Relaxed surfaces of MnAl3Ti4 (P4/mmm)

Miller indices refer to the conventional cell with roughly a = 5.6 Å, c = 3.9 Å. A slab's termination, or an adsorbate's site, needn't be the most stable one. Unless it was free, the lattice is the bulk crystal's, which may come from another functional.

A (001) slab (9 Al, 3 Mn and 12 Ti atoms, net moment 2.4 μB), relaxed in PBEsol with the first 8 atoms held:
24
Lattice="5.8241 0 0 0 5.8241 0 0 0 23.5378" pbc="T T F"
Ti 1.393 1.393 10.885
Ti 4.431 1.393 10.885
Ti 1.393 4.431 10.885
Ti 4.431 4.431 10.885
Mn 0 0 12.653
Al 2.912 0 12.653
Al 0 2.912 12.653
Al 2.912 2.912 12.653
Ti 1.412 1.412 7.364
Ti 4.412 1.412 7.364
Ti 1.412 4.412 7.364
Ti 4.412 4.412 7.364
Mn 0 0 8.9
Al 2.912 0 9.076
Al 0 2.912 9.076
Al 2.912 2.912 9.088
Ti 1.413 1.413 14.44
Ti 4.411 1.413 14.44
Ti 1.413 4.411 14.44
Ti 4.411 4.411 14.44
Mn 0 0 15.66
Al 2.912 0 16.192
Al 0 2.912 16.192
Al 2.912 2.912 16.199
